Relaxed structures: Fm-3m ScB12(100) on I4/mmm BaO2(001)

1 cell of ScB12(100) on 2 of BaO2(001), with [01-1] along [110]; the film is strained by +2.5% and +2.5% in the plane and −1.4% along its normal. The learned potential PET-MAD placed the film on the substrate, for up to three pairs of terminations. DFT then relaxed up to 6 Å on each side of the interface, with the rest of the substrate held and the rest of the film rigid, and the same atoms of each slab alone.

The interface (36 B, 12 Ba, 24 O and 3 Sc atoms), relaxed in r2SCAN+rVV10:
75
Lattice="3.7904 3.7904 0 -3.7904 3.7904 0 0 0 44.8" pbc="T T F"
O -0.004 3.781 7.25
O -0.004 7.572 7.25
Ba -1.901 5.672 8.009
Ba 1.89 5.672 8.009
O -0.006 3.783 8.744
O -0.006 7.573 8.744
O 1.892 1.897 10.647
O 1.892 5.687 10.647
Ba -0.003 3.784 11.389
Ba -0.003 7.574 11.389
O -1.895 1.895 12.126
O 1.895 1.895 12.126
O 0 0 14.043
O 0 3.79 14.043
Ba -1.895 1.895 14.788
Ba 1.895 1.895 14.788
O 0 0 15.533
O 0 3.79 15.533
O -1.895 1.895 17.449
O 1.895 1.895 17.449
Ba 0 0 18.194
Ba 0 3.79 18.194
O -1.895 1.895 18.939
O 1.895 1.895 18.939
O 0 0 20.856
O 0 3.79 20.856
Ba 1.892 1.902 21.44
Ba -1.881 1.901 21.791
O -0.001 3.815 22.322
O 0.002 7.569 22.351
O -1.863 1.877 24.389
Ba -0.013 3.923 24.841
Ba 3.755 3.8 25.212
O 1.721 1.939 25.534
B -1.917 5.622 26.913
O -0.507 3.183 27.156
O -0.64 5.862 27.355
B -0.847 1.915 27.741
B 0.618 1.19 27.999
B 0.563 2.965 28.075
B -0.097 5.835 28.696
B 1.687 5.782 28.814
B -2.98 3.538 29
B 0.781 4.332 29.128
B 3.239 3.276 30.132
B -0.611 4.604 30.147
B -1.734 3.307 30.171
B 2.102 4.554 30.206
Sc 0.751 1.987 30.4
B -1.725 2.035 31.404
B -3.043 3.271 31.414
B 0.745 4.535 31.36
B -0.553 5.825 31.414
B -0.524 2.018 32.598
B 0.746 3.3 32.609
B -3.041 4.532 32.603
B -1.765 5.811 32.612
B -0.606 0.754 33.82
B -1.691 4.532 33.818
B -0.502 3.302 33.858
B 1.993 3.317 33.858
Sc 0.746 5.796 33.853
B -3.043 4.465 34.933
B -0.524 1.982 35.095
B 0.749 3.253 35.148
B -1.765 5.772 35.084
B -3.042 3.186 36.079
B -1.722 2.024 36.384
B -0.566 5.81 36.374
B 0.748 4.344 36.508
Sc 0.754 1.91 37.208
B -0.813 4.386 37.294
B 2.308 4.384 37.293
B -2.143 3.386 37.539
B -0.156 7.173 37.537

The strained slab of Fm-3m ScB12(100) alone (36 B and 3 Sc atoms), relaxed in r2SCAN+rVV10:
39
Lattice="3.7904 3.7904 0 -3.7904 3.7904 0 0 0 23.04" pbc="T T F"
B 1.667 2.056 6.623
B 0.891 3.462 6.774
B -2.897 4.437 6.781
B 0.014 2.055 6.907
B -2.968 2.997 7.517
B 0.822 4.902 7.516
B -0.643 5.845 7.588
B -1.476 2.051 7.854
B -1.784 3.43 8.929
B 2.013 4.468 8.932
B -0.552 4.663 8.908
B -0.547 7.024 8.907
Sc 0.793 2.062 9.202
B -1.735 2.054 10.122
B 0.754 4.53 10.149
B -3.034 3.351 10.159
B -0.464 5.844 10.257
B 0.745 0.766 11.369
B -0.527 2.042 11.364
B 2.022 2.045 11.378
B 0.743 3.323 11.375
B -0.61 0.778 12.586
B -0.506 3.326 12.624
B 1.989 3.341 12.624
B -1.695 4.556 12.585
Sc 0.743 5.82 12.62
B -3.046 4.489 13.699
B -1.769 5.796 13.85
B -0.527 2.006 13.861
B 0.745 3.277 13.915
B -3.045 3.21 14.845
B -1.725 2.048 15.15
B -0.57 5.834 15.14
B 0.744 4.367 15.274
Sc 0.751 1.934 15.975
B -0.816 4.409 16.06
B 2.304 4.408 16.059
B -2.146 3.41 16.305
B -0.16 7.197 16.303
